Relaxed structures from a DFT study of the reaction AsH3(g) → AsH2* + H* (dissociative adsorption) at the two atoms of one dimer (bare Si and bare Si) on clean Si(001)-2×1, with one Ga atom just under the site

They can include metastable forms and reference structures, such as a clean host or a free molecule. Learned potentials proposed many of the starting structures, and made any amorphous part.

A slab (AsGaH35Si111, net moment 1 μB), relaxed in r2SCAN+rVV10 with the first 64 atoms held:
148
Lattice="15.3748 0 0 0 15.3748 0 0 0 25" pbc="T T F"
H 1.922 0.789 6
H 5.766 0.789 6
H 9.609 0.789 6
H 13.453 0.789 6
H 1.922 3.055 6
H 5.766 3.055 6
H 9.609 3.055 6
H 13.453 3.055 6
H 1.922 4.633 6
H 5.766 4.633 6
H 9.609 4.633 6
H 13.453 4.633 6
H 1.922 6.899 6
H 5.766 6.899 6
H 9.609 6.899 6
H 13.453 6.899 6
H 1.922 8.476 6
H 5.766 8.476 6
H 9.609 8.476 6
H 13.453 8.476 6
H 1.922 10.742 6
H 5.766 10.742 6
H 9.609 10.742 6
H 13.453 10.742 6
H 1.922 12.32 6
H 5.766 12.32 6
H 9.609 12.32 6
H 13.453 12.32 6
H 1.922 14.586 6
H 5.766 14.586 6
H 9.609 14.586 6
H 13.453 14.586 6
Si 1.922 1.922 6.968
Si 5.766 1.922 6.968
Si 9.609 1.922 6.968
Si 13.453 1.922 6.968
Si 1.922 5.766 6.968
Si 5.766 5.766 6.968
Si 9.609 5.766 6.968
Si 13.453 5.766 6.968
Si 1.922 9.609 6.968
Si 5.766 9.609 6.968
Si 9.609 9.609 6.968
Si 13.453 9.609 6.968
Si 1.922 13.453 6.968
Si 5.766 13.453 6.968
Si 9.609 13.453 6.968
Si 13.453 13.453 6.968
Si 0 1.922 8.327
Si 3.844 1.922 8.327
Si 7.687 1.922 8.327
Si 11.531 1.922 8.327
Si 0 5.766 8.327
Si 3.844 5.766 8.327
Si 7.687 5.766 8.327
Si 11.531 5.766 8.327
Si 0 9.609 8.327
Si 3.844 9.609 8.327
Si 7.687 9.609 8.327
Si 11.531 9.609 8.327
Si 0 13.453 8.327
Si 3.844 13.453 8.327
Si 7.687 13.453 8.327
Si 11.531 13.453 8.327
Si 7.668 0.002 9.682
Si 11.592 -0.001 9.68
Si 3.859 3.839 9.681
Si 7.631 3.848 9.697
Si 11.531 3.849 9.694
Si 15.305 3.843 9.678
Si 3.904 7.692 9.678
Si 7.67 7.679 9.698
Si 11.578 7.684 9.691
Si 15.355 7.69 9.681
Si 3.871 11.529 9.687
Si 7.625 11.531 9.68
Si 11.552 11.536 9.679
Si 15.32 11.532 9.675
Si 3.909 15.371 9.68
Si 15.366 15.373 9.679
Si 9.634 0.005 10.94
Si 1.885 3.838 10.932
Si 1.949 7.69 10.937
Si 1.898 11.527 10.935
Si 9.583 11.544 10.929
Si 1.957 15.37 10.941
Si 9.577 3.893 10.987
Si 9.632 7.675 10.977
Si 5.728 3.848 11.141
Si 13.42 3.848 11.137
Si 5.779 7.686 11.139
Si 13.479 7.691 11.132
Si 5.746 11.517 11.15
Si 13.437 11.535 11.123
Si 5.792 15.358 11.139
Si 13.49 15.368 11.124
Si 9.62 9.625 12.241
Si 1.927 1.919 12.265
Si 9.635 1.94 12.257
Si 1.886 5.761 12.252
Si 1.933 9.611 12.27
Si 1.931 13.445 12.264
Si 9.614 13.464 12.266
Si 9.6 5.781 12.389
Si 5.749 1.91 12.532
Si 13.478 1.911 12.522
Si 5.693 5.768 12.536
Si 13.465 5.774 12.547
Si 13.465 9.62 12.526
Si 13.462 13.451 12.534
Si 5.802 9.597 12.566
Si 5.784 13.438 12.558
Si 11.426 9.548 13.734
Si 3.737 1.811 13.809
Si 11.466 1.794 13.768
Si 7.789 1.874 13.762
Si 0.111 2.024 13.796
Si 0.098 5.656 13.797
Si 3.686 5.874 13.773
Si 11.489 5.925 13.844
Si 3.756 9.497 13.806
Si 0.106 9.717 13.791
Si 7.855 9.706 13.804
Si 0.11 13.343 13.792
Si 7.806 13.265 13.832
Si 3.746 13.548 13.802
Si 11.422 13.545 13.755
Ga 7.601 5.74 13.96
Si 2.837 3.841 14.529
Si 0.985 7.687 14.527
Si 2.866 11.52 14.548
Si 8.736 15.263 14.508
Si 0.996 15.371 14.529
Si 10.74 3.848 14.564
Si 8.714 7.695 14.605
Si 10.677 11.54 14.749
Si 8.47 3.772 14.926
Si 10.969 7.771 15.239
Si 10.954 15.356 15.238
Si 0.614 3.839 15.257
Si 3.203 7.679 15.252
Si 0.626 11.528 15.257
Si 8.327 11.488 15.331
Si 3.218 15.365 15.261
H 13.41 11.516 16.673
As 11.908 11.532 16.835
H 11.691 10.384 17.771
H 11.719 12.701 17.754

A slab (AsGaH35Si111, net moment 1 μB), relaxed in r2SCAN+rVV10 with the first 64 atoms held:
148
Lattice="15.3748 0 0 0 15.3748 0 0 0 25" pbc="T T F"
H 1.922 0.789 6
H 5.766 0.789 6
H 9.609 0.789 6
H 13.453 0.789 6
H 1.922 3.055 6
H 5.766 3.055 6
H 9.609 3.055 6
H 13.453 3.055 6
H 1.922 4.633 6
H 5.766 4.633 6
H 9.609 4.633 6
H 13.453 4.633 6
H 1.922 6.899 6
H 5.766 6.899 6
H 9.609 6.899 6
H 13.453 6.899 6
H 1.922 8.476 6
H 5.766 8.476 6
H 9.609 8.476 6
H 13.453 8.476 6
H 1.922 10.742 6
H 5.766 10.742 6
H 9.609 10.742 6
H 13.453 10.742 6
H 1.922 12.32 6
H 5.766 12.32 6
H 9.609 12.32 6
H 13.453 12.32 6
H 1.922 14.586 6
H 5.766 14.586 6
H 9.609 14.586 6
H 13.453 14.586 6
Si 1.922 1.922 6.968
Si 5.766 1.922 6.968
Si 9.609 1.922 6.968
Si 13.453 1.922 6.968
Si 1.922 5.766 6.968
Si 5.766 5.766 6.968
Si 9.609 5.766 6.968
Si 13.453 5.766 6.968
Si 1.922 9.609 6.968
Si 5.766 9.609 6.968
Si 9.609 9.609 6.968
Si 13.453 9.609 6.968
Si 1.922 13.453 6.968
Si 5.766 13.453 6.968
Si 9.609 13.453 6.968
Si 13.453 13.453 6.968
Si 0 1.922 8.327
Si 3.844 1.922 8.327
Si 7.687 1.922 8.327
Si 11.531 1.922 8.327
Si 0 5.766 8.327
Si 3.844 5.766 8.327
Si 7.687 5.766 8.327
Si 11.531 5.766 8.327
Si 0 9.609 8.327
Si 3.844 9.609 8.327
Si 7.687 9.609 8.327
Si 11.531 9.609 8.327
Si 0 13.453 8.327
Si 3.844 13.453 8.327
Si 7.687 13.453 8.327
Si 11.531 13.453 8.327
Si 7.671 -0.001 9.68
Si 11.597 -0.001 9.678
Si 3.861 3.842 9.683
Si 7.639 3.848 9.697
Si 11.547 3.844 9.687
Si 15.307 3.844 9.682
Si 3.898 7.694 9.672
Si 7.671 7.682 9.696
Si 11.574 7.682 9.695
Si 15.35 7.691 9.681
Si 3.867 11.531 9.688
Si 7.631 11.53 9.685
Si 11.553 11.535 9.683
Si 15.316 11.532 9.68
Si 3.906 15.373 9.675
Si 15.365 15.372 9.678
Si 1.888 3.842 10.937
Si 1.944 7.69 10.931
Si 1.896 11.528 10.942
Si 9.59 11.52 10.943
Si 1.956 15.372 10.938
Si 9.64 15.359 10.934
Si 9.597 3.857 10.971
Si 9.627 7.649 10.986
Si 5.734 3.86 11.137
Si 13.424 3.854 11.146
Si 5.771 7.697 11.125
Si 13.476 7.696 11.136
Si 5.745 11.528 11.147
Si 13.432 11.533 11.136
Si 5.789 15.37 11.128
Si 13.491 15.368 11.127
Si 1.928 1.919 12.263
Si 9.653 1.911 12.251
Si 1.885 5.769 12.254
Si 1.928 9.604 12.267
Si 9.621 9.604 12.262
Si 9.616 13.445 12.27
Si 1.927 13.452 12.266
Si 9.612 5.718 12.374
Si 5.745 1.921 12.522
Si 13.478 1.91 12.525
Si 5.689 5.789 12.524
Si 13.452 9.618 12.545
Si 5.767 13.459 12.547
Si 13.46 13.453 12.543
Si 13.45 5.786 12.554
Si 5.787 9.606 12.557
Si 7.785 1.918 13.744
Si 3.737 1.818 13.804
Si 11.466 1.786 13.771
Si 0.113 2.024 13.795
Si 0.093 5.668 13.799
Si 3.69 5.889 13.772
Si 11.463 5.943 13.841
Si 3.749 9.503 13.799
Si 11.434 9.509 13.808
Si 0.107 9.716 13.798
Si 7.841 9.735 13.778
Si 0.111 13.346 13.8
Si 7.79 13.346 13.809
Si 3.742 13.564 13.803
Si 11.436 13.554 13.8
Ga 7.644 5.874 13.868
Si 0.997 -0.001 14.536
Si 2.846 3.853 14.521
Si 0.985 7.692 14.547
Si 2.86 11.531 14.531
Si 10.536 11.532 14.522
Si 8.748 15.328 14.517
Si 10.795 3.851 14.587
Si 8.517 3.873 14.763
Si 8.632 7.804 14.851
Si 0.626 3.845 15.242
Si 8.312 11.542 15.247
Si 3.221 0.002 15.265
Si 3.22 7.689 15.263
Si 10.992 7.748 15.346
Si 0.638 11.53 15.254
Si 10.959 15.37 15.268
H 6.019 8.067 16.886
As 7.52 7.982 16.986
H 7.673 6.816 17.918
H 7.817 9.12 17.918
